Relaxed structures: CdTe/Zn0.3125Mg0.6875Te on CdTe(110)

Each layer is strained to the substrate's lattice, and an alloy is one quasirandom cell.

Bulk Zn0.3125Mg0.6875Te, strained in its (110) plane (11 Mg, 16 Te and 5 Zn atoms), relaxed in r2SCAN+rVV10:
32
Lattice="9.232 0 0 0 13.056 0 0 0 8.7435" pbc="T T T"
Te 2.312 4.826 1.036
Te 6.933 4.919 1.092
Mg 0.036 6.496 1.098
Mg 4.603 6.522 1.097
Te 2.305 11.521 1.14
Te 6.918 11.626 1.091
Zn 0.032 13.033 1.091
Zn 4.58 13.041 1.081
Te 4.619 1.573 3.213
Te 0.005 1.514 3.28
Mg 2.304 3.148 3.277
Mg 6.935 3.159 3.254
Te 0.085 8.276 3.269
Te 4.509 8.302 3.284
Mg 6.928 9.844 3.272
Zn 2.276 9.87 3.254
Te 6.92 4.894 5.449
Te 2.23 11.457 5.401
Te 2.301 4.799 5.543
Mg 0.025 6.496 5.46
Mg 4.584 6.494 5.459
Te 7.026 11.553 5.482
Zn 0.044 13.033 5.471
Mg 4.607 13 5.468
Te 4.629 8.235 7.643
Te 0.089 1.563 7.654
Te 4.513 1.629 7.711
Zn 2.283 3.167 7.678
Mg 6.925 3.157 7.656
Te 9.224 8.211 7.657
Mg 2.299 9.8 7.655
Mg 6.938 9.849 7.68

A superlattice of the two layers (32 Cd, 22 Mg, 64 Te and 10 Zn atoms), relaxed in r2SCAN:
128
Lattice="9.232 0 0 0 13.056 0 0 0 35.951" pbc="T T T"
Te 2.3 4.777 1.046
Cd 0.019 0.024 1.112
Cd 4.599 0.026 1.149
Te 6.926 4.84 1.137
Cd 4.595 6.466 1.126
Te 2.309 11.413 1.147
Cd 0.017 6.464 1.155
Te 6.924 11.45 1.166
Cd 2.309 3.249 3.432
Te 4.612 8.112 3.438
Cd 6.922 9.763 3.448
Te 0.002 1.612 3.456
Te 4.616 1.616 3.485
Cd 6.925 3.246 3.47
Te 0.004 8.121 3.452
Cd 2.311 9.765 3.453
Te 2.309 4.87 5.754
Te 6.927 4.874 5.781
Cd 0.004 6.508 5.776
Cd 4.617 6.507 5.77
Te 2.31 11.391 5.769
Te 6.926 11.388 5.765
Cd 0.002 13.029 5.765
Cd 4.618 13.025 5.782
Te 0.003 1.599 8.085
Te 4.618 1.603 8.092
Cd 2.309 3.24 8.071
Cd 6.927 3.237 8.088
Te 0.003 8.136 8.087
Te 4.617 8.135 8.084
Cd 2.31 9.771 8.088
Cd 6.926 9.768 8.083
Te 2.311 4.866 10.388
Te 6.927 4.868 10.399
Cd 0.004 6.5 10.394
Cd 4.618 6.501 10.394
Te 2.31 11.398 10.402
Te 6.927 11.4 10.393
Cd 0.004 13.038 10.411
Cd 4.618 13.035 10.409
Te 0.003 1.611 12.73
Te 4.617 1.615 12.719
Cd 2.309 3.248 12.709
Cd 6.928 3.245 12.715
Te 0.002 8.119 12.711
Te 4.619 8.119 12.715
Cd 2.31 9.758 12.709
Cd 6.927 9.758 12.695
Te 2.309 4.848 15.045
Cd 0 6.496 15.03
Cd 4.62 6.496 15.036
Te 2.309 11.412 15.004
Te 6.928 11.413 14.984
Cd 4.619 13.04 15.03
Te 6.926 4.841 15.051
Cd 0.002 13.047 15.054
Te 0.001 8.179 17.308
Te 4.619 8.175 17.32
Cd 2.31 9.825 17.341
Cd 6.925 9.831 17.324
Te 0.008 1.531 17.442
Te 4.609 1.532 17.402
Cd 2.308 3.199 17.353
Cd 6.925 3.192 17.363
Te 6.924 11.605 19.544
Te 2.31 4.946 19.596
Te 6.927 4.98 19.577
Mg 0.022 6.549 19.552
Mg 4.6 6.563 19.581
Te 2.308 11.54 19.615
Zn 0.018 13.021 19.602
Zn 4.599 13.025 19.55
Te 4.62 1.601 21.655
Mg 2.3 3.172 21.747
Mg 6.938 3.189 21.71
Te 0.083 8.305 21.726
Zn 2.281 9.883 21.721
Mg 6.937 9.859 21.73
Te 0.002 1.541 21.756
Te 4.523 8.341 21.75
Te 6.92 4.923 23.904
Mg 0.029 6.514 23.903
Mg 4.581 6.523 23.91
Te 2.225 11.482 23.866
Te 7.009 11.574 23.937
Mg 4.591 13.032 23.918
Zn 0.031 13.052 23.938
Te 2.306 4.825 24.006
Te 0.083 1.595 26.109
Zn 2.286 3.191 26.139
Mg 6.927 3.196 26.115
Te 9.225 8.222 26.107
Te 4.62 8.251 26.104
Mg 2.29 9.826 26.118
Mg 6.94 9.856 26.128
Te 4.522 1.659 26.159
Te 2.299 4.85 28.243
Zn 4.586 0.018 28.276
Te 6.924 4.947 28.296
Mg 0.026 6.519 28.301
Mg 4.583 6.535 28.303
Te 2.309 11.549 28.337
Te 6.918 11.637 28.284
Zn 0.028 13.053 28.275
Te 4.62 1.601 30.413
Zn 2.281 9.89 30.448
Te 9.231 1.538 30.456
Mg 2.297 3.166 30.471
Mg 6.936 3.189 30.46
Te 0.082 8.306 30.461
Te 4.52 8.334 30.472
Mg 6.933 9.875 30.474
Te 6.922 4.956 32.627
Mg 0.028 6.527 32.642
Mg 4.583 6.535 32.64
Te 2.226 11.469 32.609
Zn 0.035 13.044 32.633
Te 2.306 4.86 32.706
Te 7.01 11.561 32.712
Mg 4.591 13.024 32.664
Te 0.084 1.67 34.733
Te 4.528 1.742 34.83
Zn 2.286 3.227 34.827
Mg 6.934 3.226 34.821
Te 4.62 8.229 34.847
Mg 2.29 9.783 34.847
Te 9.229 8.195 34.864
Mg 6.943 9.803 34.883
